Relaxed structures from a DFT study of interstitial C at the coincidence interface of NiAl(110) with Ta-terminated WC-type TaN(0001)

They can include metastable forms and reference structures, such as a clean host or a free molecule. Learned potentials proposed many of the starting structures, and made any amorphous part.

A slab (Al78CN60Ni78Ta80), relaxed in r2SCAN with the first 66 atoms held:
297
Lattice="-8.5906 8.0993 0 -5.7271 -12.149 0 0 0 34.22" pbc="T T F"
N -5.776 -12.077 13.678
N -7.926 -10.06 13.691
N -5.057 -9.253 13.666
N -7.192 -7.238 13.715
N -4.347 -6.405 13.658
N -9.377 -5.212 13.719
N -6.496 -4.389 13.7
N -3.619 -3.574 13.664
N -11.529 -3.186 13.681
N -8.662 -2.391 13.712
N -5.774 -1.571 13.706
N -2.891 -0.736 13.701
N -10.801 -0.348 13.687
N -7.946 0.446 13.712
N -5.075 1.257 13.721
N -10.095 2.502 13.665
N -7.24 3.281 13.685
N -4.354 4.089 13.689
N -9.35 5.323 13.689
N -6.504 6.116 13.692
Ta -6.258 -10.439 15.127
Ta -10.57 -6.49 15.116
Ta -4.807 -4.744 15.087
Ta -12.706 -4.4 15.136
Ta -1.972 -3.976 15.134
Ta -4.045 -1.955 15.143
Ta -12.017 -1.556 15.139
Ta -1.183 -1.141 15.142
Ta -11.3 1.288 15.13
Ta -8.502 2.066 15.136
Ta -8.389 -8.433 15.154
Ta -5.473 -7.631 15.151
Ta -7.681 -5.612 15.211
Ta -9.924 -3.611 15.167
Ta -6.971 -2.798 15.161
Ta -9.159 -0.771 15.153
Ta -6.274 0.002 15.209
Ta -3.388 0.92 15.209
Ta -5.632 2.887 15.154
Ta -7.689 4.861 15.161
Ni -6.776 -7.657 17.292
Ni -6.16 -3.87 17.343
Ni -3.618 -3.742 17.341
Ni -8.66 -3.427 17.311
Ni -9.226 4.608 17.335
Al -5 -9.488 17.447
Ni -9.249 -7.402 17.401
Al -4.876 -5.99 17.439
Ni -12.14 -3.371 17.392
Ni -11.786 0.283 17.415
Ni -0.622 0.339 17.368
Ni -8.971 0.642 17.386
Ni -6.026 4.74 17.429
Al -7.783 -9.829 17.483
Al -10.506 -5.218 17.467
Al -10.401 -1.681 17.462
Al -2.237 -1.731 17.526
Al -7.613 -1.33 17.498
Al -10.517 2.52 17.458
Al -7.501 2.811 17.491
Al -7.726 6.531 17.461
Al -5.051 -1.598 17.575
Ni -3.52 0.257 17.595
Ni -6.215 0.777 17.558
Al -4.656 2.576 17.6
Al -7.745 -5.571 17.841
N -5.057 1.26 5.313
Ta -6.234 0.071 6.448
Ta -3.428 0.873 6.443
Ta -5.532 2.869 6.45
Ta -6.238 -10.465 6.505
Ta -8.39 -8.436 6.531
Ta -5.544 -7.642 6.502
Ta -10.542 -6.405 6.512
Ta -7.695 -5.62 6.511
Ta -4.828 -4.806 6.504
Ta -12.697 -4.4 6.51
Ta -1.96 -3.991 6.504
Ta -9.837 -3.589 6.512
Ta -6.973 -2.804 6.51
Ta -4.103 -1.993 6.527
Ta -11.983 -1.568 6.503
Ta -1.235 -1.172 6.505
Ta -9.141 -0.761 6.509
Ta -11.267 1.267 6.502
Ta -8.427 2.08 6.523
Ta -7.701 4.923 6.506
N -5.773 -12.093 7.973
N -7.908 -10.061 7.973
N -5.062 -9.259 7.973
N -10.069 -8.023 7.978
N -7.214 -7.236 7.978
N -4.349 -6.425 7.97
N -12.224 -6.014 7.976
N -9.361 -5.209 7.983
N -6.501 -4.403 7.979
N -3.634 -3.587 7.971
N -11.506 -3.184 7.976
N -8.65 -2.382 7.979
N -5.788 -1.59 7.976
N -2.901 -0.769 7.972
N -10.793 -0.352 7.973
N -7.951 0.453 7.975
C -5.066 1.267 7.957
N -10.075 2.484 7.969
N -7.23 3.308 7.974
N -9.357 5.322 7.974
Ta -6.259 -10.47 9.377
Ta -8.411 -8.449 9.386
Ta -5.545 -7.635 9.378
Ta -10.556 -6.422 9.385
Ta -7.694 -5.613 9.39
Ta -4.83 -4.801 9.376
Ta -12.702 -4.396 9.382
Ta -1.965 -3.991 9.376
Ta -9.84 -3.589 9.389
Ta -6.979 -2.78 9.386
Ta -4.115 -1.963 9.381
Ta -11.988 -1.562 9.378
Ta -1.248 -1.155 9.378
Ta -9.126 -0.755 9.383
Ta -6.265 0.052 9.369
Ta -3.394 0.867 9.366
Ta -11.273 1.273 9.374
Ta -8.407 2.08 9.379
Ta -5.547 2.893 9.367
Ta -7.693 4.917 9.38
N -5.78 -12.09 10.825
N -7.931 -10.065 10.833
N -5.066 -9.254 10.822
N -7.214 -7.228 10.835
N -4.351 -6.421 10.816
N -9.358 -5.211 10.839
N -6.503 -4.4 10.833
N -3.635 -3.583 10.819
N -11.509 -3.184 10.829
N -8.648 -2.377 10.838
N -5.782 -1.565 10.839
N -2.919 -0.751 10.834
N -10.794 -0.348 10.824
N -7.932 0.458 10.837
N -5.068 1.267 10.841
N -10.08 2.486 10.819
N -7.219 3.29 10.833
N -4.35 4.1 10.836
N -9.362 5.323 10.824
N -6.499 6.128 10.83
Ta -4.83 -4.795 12.25
Ta -6.261 -10.466 12.259
Ta -8.408 -8.447 12.273
Ta -5.544 -7.629 12.262
Ta -10.556 -6.431 12.268
Ta -7.693 -5.613 12.293
Ta -12.704 -4.401 12.262
Ta -1.963 -3.984 12.253
Ta -9.842 -3.593 12.278
Ta -6.98 -2.777 12.278
Ta -4.109 -1.957 12.269
Ta -11.988 -1.561 12.261
Ta -1.247 -1.15 12.266
Ta -9.125 -0.758 12.274
Ta -6.259 0.052 12.283
Ta -3.398 0.869 12.28
Ta -11.273 1.277 12.255
Ta -8.412 2.075 12.265
Ta -5.548 2.879 12.271
Ta -7.694 4.912 12.266
Ni -3.434 -5.667 19.428
Al -13.469 -3.554 19.447
Ni -11.996 -1.535 19.423
Ni -6.353 -9.671 19.49
Al -4.87 -7.678 19.482
Al -10.543 -7.562 19.538
Ni -11.954 -5.509 19.453
Al -4.856 -3.608 19.5
Al -2.027 -3.602 19.461
Al -10.519 -3.487 19.488
Ni -9.03 -1.496 19.508
Al -2.007 0.431 19.516
Al -10.501 0.485 19.459
Al -7.67 0.567 19.53
Ni -9.09 2.556 19.455
Al -7.677 4.614 19.462
Ni -9.185 6.553 19.459
Al -7.747 -7.629 19.558
Ni -6.205 -5.624 19.612
Al -7.642 -3.53 19.554
Ni -3.508 -1.566 19.589
Ni -6.282 -1.494 19.619
Al -4.859 0.511 19.599
Ni -3.382 2.49 19.602
Ni -6.215 2.584 19.571
Ni -9.198 -5.549 19.652
Al -4.841 -9.624 21.499
Ni -6.259 -7.585 21.541
Ni -9.135 -3.565 21.549
Ni -12.02 -3.53 21.475
Ni -3.41 -3.521 21.521
Al -10.561 -1.53 21.503
Al -1.972 -1.53 21.54
Ni -11.974 0.479 21.48
Ni -9.135 0.502 21.534
Ni -0.545 0.495 21.518
Al -10.567 2.526 21.491
Al -7.719 2.541 21.54
Ni -6.281 4.536 21.528
Ni -9.144 4.554 21.467
Al -7.71 6.579 21.497
Al -7.69 -9.62 21.577
Ni -9.144 -7.575 21.588
Al -10.614 -5.56 21.581
Al -7.691 -5.572 21.583
Al -4.792 -5.585 21.561
Ni -6.247 -3.564 21.576
Al -7.709 -1.525 21.587
Al -4.855 -1.516 21.609
Ni -6.286 0.525 21.601
Ni -3.401 0.494 21.591
Al -4.83 2.533 21.595
Al -4.815 -7.586 23.545
Al -10.59 -3.552 23.547
Al -13.424 -3.543 23.538
Al -1.962 -3.537 23.54
Al -10.576 0.502 23.543
Al -7.725 4.551 23.541
Ni -6.241 -9.606 23.57
Al -7.686 -7.588 23.577
Ni -12.031 -5.583 23.577
Ni -9.147 -5.575 23.597
Ni -6.247 -5.556 23.597
Ni -3.381 -5.554 23.57
Al -7.709 -3.548 23.577
Al -4.817 -3.536 23.58
Ni -11.999 -1.52 23.554
Ni -9.162 -1.533 23.578
Ni -6.278 -1.526 23.611
Ni -3.383 -1.5 23.598
Al -7.726 0.496 23.581
Al -4.839 0.511 23.597
Al -1.954 0.519 23.573
Ni -9.154 2.52 23.565
Ni -6.298 2.519 23.59
Ni -3.398 2.545 23.598
Al -4.861 4.551 23.579
Ni -9.124 6.592 23.567
Ni -6.252 -11.633 25.574
Al -7.686 -9.606 25.598
Al -4.829 -9.611 25.59
Ni -9.137 -7.589 25.573
Ni -6.244 -7.58 25.568
Al -10.587 -5.577 25.597
Al -7.7 -5.566 25.604
Al -4.817 -5.557 25.599
Ni -9.158 -3.554 25.566
Ni -12.009 -3.544 25.566
Ni -6.265 -3.541 25.577
Ni -3.383 -3.527 25.574
Al -10.578 -1.525 25.593
Al -7.719 -1.527 25.605
Al -4.833 -1.512 25.612
Al -1.958 -1.509 25.603
Ni -11.99 0.507 25.569
Ni -9.157 0.5 25.578
Ni -6.288 0.504 25.583
Ni -3.389 0.513 25.58
Al -10.565 2.535 25.596
Al -7.723 2.525 25.6
Al -4.845 2.529 25.605
Ni -6.298 4.543 25.572
Ni -9.138 4.557 25.565
Al -7.709 6.578 25.598
Ni -6.257 -9.611 27.51
Ni -12.009 -5.573 27.516
Ni -9.147 -5.572 27.504
Ni -6.257 -5.561 27.506
Ni -3.397 -5.562 27.518
Ni -12 -1.517 27.512
Ni -9.149 -1.523 27.512
Ni -6.279 -1.52 27.512
Ni -3.392 -1.511 27.516
Ni -9.144 2.527 27.519
Ni -6.285 2.527 27.51
Ni -3.399 2.536 27.506
Ni -9.127 6.588 27.521
Al -7.695 -7.587 27.683
Al -4.833 -7.586 27.695
Al -13.425 -3.54 27.698
Al -10.574 -3.548 27.693
Al -7.711 -3.546 27.686
Al -4.831 -3.535 27.689
Al -1.968 -3.538 27.698
Al -10.573 0.505 27.7
Al -7.712 0.501 27.697
Al -4.838 0.509 27.689
Al -1.966 0.517 27.696
Al -7.712 4.552 27.697
Al -4.846 4.551 27.685

A slab (Al78CN60Ni78Ta80), relaxed in r2SCAN with the first 66 atoms held:
297
Lattice="-8.5906 8.0993 0 -5.7271 -12.149 0 0 0 34.22" pbc="T T F"
N -5.776 -12.077 13.678
N -7.926 -10.06 13.691
N -5.057 -9.253 13.666
N -7.192 -7.238 13.715
N -4.347 -6.405 13.658
N -9.377 -5.212 13.719
N -6.496 -4.389 13.7
N -3.619 -3.574 13.664
N -11.529 -3.186 13.681
N -8.662 -2.391 13.712
N -5.774 -1.571 13.706
N -2.891 -0.736 13.701
N -10.801 -0.348 13.687
N -7.946 0.446 13.712
N -5.075 1.257 13.721
N -10.095 2.502 13.665
N -7.24 3.281 13.685
N -4.354 4.089 13.689
N -9.35 5.323 13.689
N -6.504 6.116 13.692
Ta -6.258 -10.439 15.127
Ta -10.57 -6.49 15.116
Ta -4.807 -4.744 15.087
Ta -12.706 -4.4 15.136
Ta -1.972 -3.976 15.134
Ta -4.045 -1.955 15.143
Ta -12.017 -1.556 15.139
Ta -1.183 -1.141 15.142
Ta -11.3 1.288 15.13
Ta -8.502 2.066 15.136
Ta -8.389 -8.433 15.154
Ta -5.473 -7.631 15.151
Ta -7.681 -5.612 15.211
Ta -9.924 -3.611 15.167
Ta -6.971 -2.798 15.161
Ta -9.159 -0.771 15.153
Ta -6.274 0.002 15.209
Ta -3.388 0.92 15.209
Ta -5.632 2.887 15.154
Ta -7.689 4.861 15.161
Ni -6.776 -7.657 17.292
Ni -6.16 -3.87 17.343
Ni -3.618 -3.742 17.341
Ni -8.66 -3.427 17.311
Ni -9.226 4.608 17.335
Al -5 -9.488 17.447
Ni -9.249 -7.402 17.401
Al -4.876 -5.99 17.439
Ni -12.14 -3.371 17.392
Ni -11.786 0.283 17.415
Ni -0.622 0.339 17.368
Ni -8.971 0.642 17.386
Ni -6.026 4.74 17.429
Al -7.783 -9.829 17.483
Al -10.506 -5.218 17.467
Al -10.401 -1.681 17.462
Al -2.237 -1.731 17.526
Al -7.613 -1.33 17.498
Al -10.517 2.52 17.458
Al -7.501 2.811 17.491
Al -7.726 6.531 17.461
Al -5.051 -1.598 17.575
Ni -3.52 0.257 17.595
Ni -6.215 0.777 17.558
Al -4.656 2.576 17.6
Al -7.745 -5.571 17.841
Ta -6.258 -10.475 6.503
Ta -8.406 -8.45 6.508
Ta -5.543 -7.64 6.502
Ta -10.552 -6.427 6.508
Ta -7.69 -5.615 6.509
Ta -4.827 -4.804 6.502
Ta -12.7 -4.402 6.503
Ta -1.962 -3.995 6.5
Ta -9.836 -3.592 6.508
Ta -6.974 -2.78 6.509
Ta -4.111 -1.969 6.506
Ta -11.984 -1.567 6.502
Ta -1.247 -1.16 6.503
Ta -9.12 -0.757 6.507
Ta -6.257 0.053 6.511
Ta -3.395 0.864 6.509
Ta -11.268 1.269 6.5
Ta -8.404 2.077 6.505
Ta -5.541 2.887 6.509
Ta -7.688 4.912 6.504
N -5.781 -12.094 7.971
N -7.931 -10.069 7.976
N -5.066 -9.259 7.97
N -7.215 -7.234 7.976
N -4.35 -6.424 7.968
N -12.223 -6.021 7.973
N -9.361 -5.211 7.978
N -6.5 -4.399 7.976
N -3.634 -3.587 7.97
N -11.507 -3.186 7.973
N -8.645 -2.376 7.978
N -5.783 -1.565 7.979
N -2.918 -0.753 7.975
N -10.791 -0.351 7.971
N -7.928 0.458 7.977
N -5.066 1.268 7.98
N -10.075 2.485 7.969
N -7.212 3.293 7.975
N -4.35 4.103 7.978
N -9.36 5.32 7.97
Ta -6.262 -10.47 9.376
Ta -8.41 -8.447 9.384
Ta -5.546 -7.635 9.376
Ta -10.557 -6.425 9.383
Ta -7.695 -5.612 9.387
Ta -4.831 -4.8 9.374
Ta -12.704 -4.398 9.377
Ta -1.965 -3.99 9.372
Ta -9.841 -3.589 9.384
Ta -6.978 -2.778 9.386
Ta -4.114 -1.965 9.381
Ta -11.988 -1.563 9.375
Ta -1.249 -1.156 9.378
Ta -9.125 -0.754 9.383
Ta -6.262 0.056 9.389
Ta -3.398 0.868 9.387
Ta -11.272 1.273 9.372
Ta -8.409 2.08 9.379
Ta -5.546 2.889 9.386
Ta -7.693 4.916 9.378
N -5.781 -12.09 10.821
N -7.933 -10.067 10.83
N -5.067 -9.255 10.82
N -7.216 -7.228 10.833
N -4.351 -6.42 10.815
N -9.36 -5.211 10.836
N -6.505 -4.399 10.831
N -3.634 -3.581 10.818
N -11.509 -3.185 10.825
N -8.648 -2.376 10.834
N -5.784 -1.563 10.836
N -2.918 -0.748 10.831
N -10.793 -0.349 10.823
N -7.93 0.457 10.834
N -5.067 1.267 10.839
N -10.078 2.487 10.818
N -7.216 3.291 10.829
N -4.353 4.099 10.832
N -9.36 5.324 10.822
N -6.499 6.127 10.825
Ta -4.83 -4.795 12.249
Ta -6.259 -10.466 12.259
Ta -8.408 -8.447 12.274
Ta -5.544 -7.629 12.261
Ta -10.557 -6.429 12.267
Ta -7.693 -5.613 12.292
Ta -12.704 -4.401 12.261
Ta -1.963 -3.984 12.253
Ta -9.843 -3.593 12.277
Ta -6.981 -2.778 12.279
Ta -4.109 -1.957 12.27
Ta -11.988 -1.561 12.26
Ta -1.246 -1.15 12.267
Ta -9.127 -0.759 12.274
Ta -6.261 0.051 12.289
Ta -3.397 0.869 12.286
Ta -11.273 1.277 12.254
Ta -8.413 2.075 12.266
Ta -5.548 2.88 12.277
Ta -7.694 4.914 12.266
Ni -3.434 -5.671 19.427
Ni -12 -1.538 19.43
Ni -6.348 -9.674 19.498
Al -4.869 -7.683 19.49
Al -10.542 -7.566 19.538
Ni -11.958 -5.515 19.452
Al -13.468 -3.556 19.452
Al -4.854 -3.61 19.498
Al -2.026 -3.606 19.46
Al -10.527 -3.491 19.494
Ni -9.037 -1.501 19.508
Al -2.001 0.429 19.516
Al -10.507 0.479 19.461
Al -7.674 0.561 19.526
Ni -9.095 2.551 19.456
Al -7.681 4.61 19.461
Ni -9.186 6.55 19.457
Al -7.741 -7.63 19.562
Ni -9.2 -5.552 19.65
Ni -6.201 -5.627 19.613
Al -7.645 -3.533 19.554
Ni -3.503 -1.57 19.588
Ni -6.281 -1.498 19.617
Al -4.855 0.509 19.594
Ni -3.374 2.489 19.603
Ni -6.218 2.581 19.571
Al -4.842 -9.63 21.524
Ni -12.029 -3.54 21.493
Ni -3.406 -3.529 21.523
Al -10.573 -1.54 21.515
Al -1.973 -1.534 21.539
Ni -11.979 0.471 21.495
Ni -9.143 0.485 21.527
Ni -0.54 0.489 21.531
Al -10.565 2.517 21.491
Al -7.725 2.532 21.534
Ni -9.147 4.55 21.473
Ni -6.287 4.531 21.526
Al -7.715 6.573 21.494
Al -7.678 -9.624 21.589
Ni -9.138 -7.582 21.588
Ni -6.252 -7.587 21.558
Al -10.615 -5.567 21.576
Al -7.691 -5.579 21.577
Al -4.787 -5.593 21.56
Ni -9.142 -3.572 21.551
Ni -6.242 -3.574 21.573
Al -7.708 -1.535 21.575
Al -4.85 -1.521 21.6
Ni -6.287 0.518 21.58
Ni -3.393 0.497 21.583
Al -4.832 2.529 21.582
Al -1.963 -3.548 23.549
Al -7.729 4.538 23.541
Ni -6.232 -9.616 23.622
Al -7.682 -7.598 23.584
Al -4.813 -7.598 23.582
Ni -12.043 -5.601 23.558
Ni -9.148 -5.585 23.584
Ni -6.238 -5.558 23.579
Ni -3.377 -5.555 23.564
Al -13.431 -3.55 23.576
Al -10.596 -3.561 23.555
Al -7.706 -3.562 23.566
Al -4.814 -3.546 23.577
Ni -12.011 -1.531 23.607
Ni -9.146 -1.544 23.557
Ni -6.273 -1.539 23.591
Ni -3.384 -1.513 23.592
Al -10.578 0.491 23.551
Al -7.722 0.488 23.561
Al -4.842 0.498 23.577
Al -1.953 0.508 23.579
Ni -9.155 2.509 23.562
Ni -6.303 2.51 23.572
Ni -3.416 2.535 23.578
Al -4.866 4.544 23.57
Ni -9.128 6.569 23.557
Al -7.747 -9.62 25.57
Ni -9.156 -7.588 25.561
Ni -6.258 -7.614 25.607
Al -10.591 -5.575 25.581
Al -7.698 -5.59 25.587
Al -4.814 -5.597 25.593
Ni -9.14 -3.578 25.555
Ni -6.265 -3.585 25.574
Ni -3.393 -3.562 25.587
Ni -12 -3.534 25.607
Al -10.52 -1.536 25.563
Al -7.7 -1.546 25.579
Al -4.847 -1.54 25.595
Al -1.976 -1.527 25.606
Ni -11.973 0.478 25.614
Ni -9.132 0.5 25.559
Ni -6.287 0.492 25.561
Ni -3.415 0.488 25.561
Ni -0.55 0.518 25.618
Al -10.549 2.526 25.6
Al -7.708 2.529 25.585
Al -4.862 2.525 25.579
Ni -9.131 4.565 25.58
Ni -6.296 4.564 25.573
Al -7.716 6.594 25.591
Al -4.834 -9.624 25.704
Ni -9.147 -5.583 27.49
Ni -6.259 -5.611 27.5
Ni -3.392 -5.598 27.516
Ni -12.012 -5.545 27.509
Ni -3.454 -1.559 27.511
Ni -9.084 -1.531 27.508
Ni -6.297 -1.547 27.505
Ni -9.085 2.549 27.515
Ni -6.263 2.53 27.504
Ni -3.466 2.519 27.506
Ni -9.134 6.597 27.518
Ni -6.594 -9.639 27.632
Ni -11.679 -1.516 27.623
Al -7.785 -7.561 27.696
Al -4.829 -7.598 27.736
Al -13.433 -3.551 27.738
Al -10.489 -3.597 27.706
Al -7.685 -3.582 27.69
Al -4.843 -3.58 27.694
Al -1.969 -3.551 27.695
Al -2.076 0.436 27.708
Al -7.682 0.503 27.692
Al -4.869 0.482 27.686
Al -10.467 0.557 27.71
Al -7.702 4.572 27.702
Al -4.873 4.566 27.69
C -4.841 -9.624 28.043
